Relaxed structures from a DFT study of the reaction SiH4(g) + Cl* → SiH3* + HCl(g) (exchange with a surface group; the two bonds swap partners) at a surface Ge atom next to Ge on Cl-covered Si(001)-2×1

They can include metastable forms and reference structures, such as a clean host or a free molecule. Learned potentials proposed many of the starting structures, and made any amorphous part.

A slab (Cl16Ge2H36Si111), relaxed in r2SCAN+rVV10 with the first 64 atoms held:
165
Lattice="15.3748 0 0 0 15.3748 0 0 0 27.5" pbc="T T F"
H 1.922 0.789 6
H 5.766 0.789 6
H 9.609 0.789 6
H 13.453 0.789 6
H 1.922 3.055 6
H 5.766 3.055 6
H 9.609 3.055 6
H 13.453 3.055 6
H 1.922 4.633 6
H 5.766 4.633 6
H 9.609 4.633 6
H 13.453 4.633 6
H 1.922 6.899 6
H 5.766 6.899 6
H 9.609 6.899 6
H 13.453 6.899 6
H 1.922 8.476 6
H 5.766 8.476 6
H 9.609 8.476 6
H 13.453 8.476 6
H 1.922 10.742 6
H 5.766 10.742 6
H 9.609 10.742 6
H 13.453 10.742 6
H 1.922 12.32 6
H 5.766 12.32 6
H 9.609 12.32 6
H 13.453 12.32 6
H 1.922 14.586 6
H 5.766 14.586 6
H 9.609 14.586 6
H 13.453 14.586 6
Si 1.922 1.922 6.968
Si 5.766 1.922 6.968
Si 9.609 1.922 6.968
Si 13.453 1.922 6.968
Si 1.922 5.766 6.968
Si 5.766 5.766 6.968
Si 9.609 5.766 6.968
Si 13.453 5.766 6.968
Si 1.922 9.609 6.968
Si 5.766 9.609 6.968
Si 9.609 9.609 6.968
Si 13.453 9.609 6.968
Si 1.922 13.453 6.968
Si 5.766 13.453 6.968
Si 9.609 13.453 6.968
Si 13.453 13.453 6.968
Si 0 1.922 8.327
Si 3.844 1.922 8.327
Si 7.687 1.922 8.327
Si 11.531 1.922 8.327
Si 0 5.766 8.327
Si 3.844 5.766 8.327
Si 7.687 5.766 8.327
Si 11.531 5.766 8.327
Si 0 9.609 8.327
Si 3.844 9.609 8.327
Si 7.687 9.609 8.327
Si 11.531 9.609 8.327
Si 0 13.453 8.327
Si 3.844 13.453 8.327
Si 7.687 13.453 8.327
Si 11.531 13.453 8.327
Si 3.873 0 9.684
Si 7.656 0 9.684
Si 11.563 0 9.683
Si 15.345 0 9.684
Si 3.872 3.843 9.682
Si 7.657 3.843 9.684
Si 11.562 3.843 9.684
Si 15.346 3.843 9.682
Si 3.875 7.687 9.686
Si 7.66 7.687 9.688
Si 11.559 7.687 9.688
Si 15.343 7.687 9.686
Si 3.872 11.532 9.682
Si 7.657 11.531 9.684
Si 11.562 11.532 9.684
Si 15.346 11.532 9.682
Si 1.922 0 10.965
Si 9.61 -0.001 10.961
Si 1.922 3.844 10.965
Si 9.609 3.843 10.965
Si 1.922 7.687 10.965
Si 9.61 7.687 10.977
Si 1.922 11.532 10.965
Si 9.61 11.532 10.964
Si 5.764 0 11.118
Si 13.454 0 11.118
Si 5.763 3.839 11.114
Si 13.456 3.84 11.115
Si 5.768 7.687 11.122
Si 13.45 7.687 11.122
Si 5.763 11.535 11.114
Si 13.456 11.535 11.115
Si 1.922 1.922 12.287
Si 9.609 1.92 12.284
Si 1.922 5.765 12.288
Si 9.609 5.76 12.297
Si 1.922 9.609 12.288
Si 9.61 9.615 12.296
Si 1.922 13.453 12.287
Si 9.609 13.454 12.286
Si 5.763 1.92 12.515
Si 13.454 1.921 12.515
Si 5.758 5.758 12.512
Si 13.459 5.758 12.513
Si 5.758 9.617 12.512
Si 13.46 9.617 12.512
Si 5.764 13.454 12.516
Si 13.454 13.454 12.516
Si 0.093 1.922 13.768
Si 3.75 1.922 13.769
Si 7.779 1.914 13.763
Si 11.438 1.914 13.764
Si 7.767 5.721 13.764
Si 11.451 5.722 13.766
Si 0.094 5.764 13.77
Si 3.749 5.764 13.77
Si 0.094 9.61 13.769
Si 3.749 9.611 13.77
Si 7.767 9.653 13.762
Si 11.451 9.653 13.764
Si 0.093 13.453 13.769
Si 3.75 13.453 13.769
Si 7.779 13.46 13.765
Si 11.439 13.46 13.765
Si 0.713 0 14.982
Si 3.131 0 14.983
Si 8.4 0 14.98
Si 10.818 0 14.98
Si 0.712 3.842 14.984
Si 3.131 3.842 14.985
Si 8.397 3.82 14.991
Si 10.818 3.82 14.992
Si 0.712 7.687 14.982
Si 3.13 7.687 14.982
Ge 8.357 7.688 14.997
Ge 10.861 7.688 15.002
Si 0.711 11.532 14.984
Si 3.131 11.532 14.984
Si 8.399 11.553 14.992
Si 10.818 11.553 14.992
Cl 0.007 0 16.915
Cl 3.837 0.002 16.916
Cl 7.693 0.001 16.913
Cl 11.524 -0.001 16.913
Cl 0.005 3.842 16.917
Cl 3.835 3.844 16.918
Cl 7.678 3.824 16.916
Cl 11.53 3.822 16.92
Cl 0.018 7.687 16.917
Cl 3.822 7.687 16.918
Cl 0.005 11.53 16.917
Cl 3.835 11.532 16.917
Cl 7.693 11.544 16.922
Cl 11.524 11.545 16.922
Cl 7.592 7.699 17.02
Cl 11.61 7.696 17.027
H 9.747 5.651 18.845
H 7.497 5.718 19.739
Si 8.918 6.043 20.007
H 9.056 7.498 20.254
H 9.366 5.296 21.207

A slab (Cl15Ge2H35Si111), relaxed in r2SCAN+rVV10 with the first 64 atoms held:
163
Lattice="15.3748 0 0 0 15.3748 0 0 0 27.5" pbc="T T F"
H 1.922 0.789 6
H 5.766 0.789 6
H 9.609 0.789 6
H 13.453 0.789 6
H 1.922 3.055 6
H 5.766 3.055 6
H 9.609 3.055 6
H 13.453 3.055 6
H 1.922 4.633 6
H 5.766 4.633 6
H 9.609 4.633 6
H 13.453 4.633 6
H 1.922 6.899 6
H 5.766 6.899 6
H 9.609 6.899 6
H 13.453 6.899 6
H 1.922 8.476 6
H 5.766 8.476 6
H 9.609 8.476 6
H 13.453 8.476 6
H 1.922 10.742 6
H 5.766 10.742 6
H 9.609 10.742 6
H 13.453 10.742 6
H 1.922 12.32 6
H 5.766 12.32 6
H 9.609 12.32 6
H 13.453 12.32 6
H 1.922 14.586 6
H 5.766 14.586 6
H 9.609 14.586 6
H 13.453 14.586 6
Si 1.922 1.922 6.968
Si 5.766 1.922 6.968
Si 9.609 1.922 6.968
Si 13.453 1.922 6.968
Si 1.922 5.766 6.968
Si 5.766 5.766 6.968
Si 9.609 5.766 6.968
Si 13.453 5.766 6.968
Si 1.922 9.609 6.968
Si 5.766 9.609 6.968
Si 9.609 9.609 6.968
Si 13.453 9.609 6.968
Si 1.922 13.453 6.968
Si 5.766 13.453 6.968
Si 9.609 13.453 6.968
Si 13.453 13.453 6.968
Si 0 1.922 8.327
Si 3.844 1.922 8.327
Si 7.687 1.922 8.327
Si 11.531 1.922 8.327
Si 0 5.766 8.327
Si 3.844 5.766 8.327
Si 7.687 5.766 8.327
Si 11.531 5.766 8.327
Si 0 9.609 8.327
Si 3.844 9.609 8.327
Si 7.687 9.609 8.327
Si 11.531 9.609 8.327
Si 0 13.453 8.327
Si 3.844 13.453 8.327
Si 7.687 13.453 8.327
Si 11.531 13.453 8.327
Si 3.872 0 9.682
Si 7.656 0 9.683
Si 11.563 0 9.682
Si 15.344 0 9.684
Si 3.876 3.844 9.684
Si 7.657 3.843 9.683
Si 11.562 3.843 9.683
Si 15.347 3.842 9.682
Si 3.876 7.688 9.686
Si 7.659 7.687 9.688
Si 11.557 7.688 9.687
Si 15.342 7.687 9.685
Si 3.876 11.53 9.685
Si 7.656 11.532 9.683
Si 11.558 11.531 9.685
Si 15.346 11.533 9.681
Si 1.921 0.001 10.964
Si 9.611 -0.001 10.96
Si 1.923 3.844 10.964
Si 9.609 3.843 10.962
Si 1.922 7.688 10.963
Si 9.609 7.688 10.977
Si 1.922 11.532 10.963
Si 9.604 11.528 10.967
Si 5.763 -0.001 11.115
Si 13.453 0 11.119
Si 5.767 3.846 11.12
Si 13.456 3.839 11.113
Si 5.768 7.688 11.125
Si 13.449 7.687 11.12
Si 5.768 11.528 11.122
Si 13.455 11.536 11.112
Si 1.922 1.923 12.287
Si 9.612 1.92 12.281
Si 1.922 5.766 12.286
Si 9.606 5.758 12.292
Si 1.919 9.611 12.284
Si 9.596 9.613 12.3
Si 1.921 13.453 12.286
Si 9.61 13.454 12.283
Si 5.762 1.92 12.511
Si 13.452 1.922 12.516
Si 5.773 5.765 12.522
Si 13.457 5.757 12.509
Si 5.774 9.609 12.527
Si 13.456 9.617 12.508
Si 5.763 13.454 12.513
Si 13.452 13.454 12.515
Si 0.092 1.922 13.767
Si 3.75 1.923 13.769
Si 7.778 1.911 13.754
Si 11.437 1.917 13.768
Si 11.446 5.722 13.755
Si 0.091 5.764 13.766
Si 3.753 5.766 13.766
Si 7.786 5.764 13.78
Si 0.09 9.612 13.766
Si 3.75 9.614 13.762
Si 7.78 9.605 13.801
Si 11.444 9.655 13.752
Si 0.092 13.453 13.767
Si 3.75 13.453 13.767
Si 7.779 13.459 13.758
Si 11.437 13.459 13.766
Si 0.712 0 14.98
Si 3.13 0.001 14.98
Si 8.399 -0.001 14.976
Si 10.817 0 14.979
Si 0.709 3.844 14.981
Si 3.128 3.846 14.981
Si 8.387 3.828 14.965
Si 10.807 3.826 14.989
Si 0.706 7.688 14.977
Si 3.122 7.691 14.966
Ge 10.829 7.69 14.968
Si 0.708 11.532 14.981
Si 3.128 11.532 14.98
Si 8.391 11.546 14.977
Si 10.812 11.55 14.989
Ge 8.33 7.676 15.129
Cl 0.009 0 16.916
Cl 3.834 0 16.915
Cl 7.692 0.004 16.91
Cl 11.521 0.002 16.914
Cl 0.001 3.844 16.913
Cl 7.64 3.818 16.89
Cl 11.49 3.845 16.93
Cl 3.826 3.853 16.92
Cl 0.038 7.687 16.921
Cl 3.802 7.708 16.913
Cl 0.004 11.531 16.915
Cl 3.828 11.531 16.918
Cl 11.503 11.541 16.926
Cl 7.667 11.569 16.909
Cl 11.683 7.711 16.97
Si 7.945 7.515 17.48
H 6.542 7.133 17.746
H 8.876 6.47 17.957
H 8.272 8.823 18.089
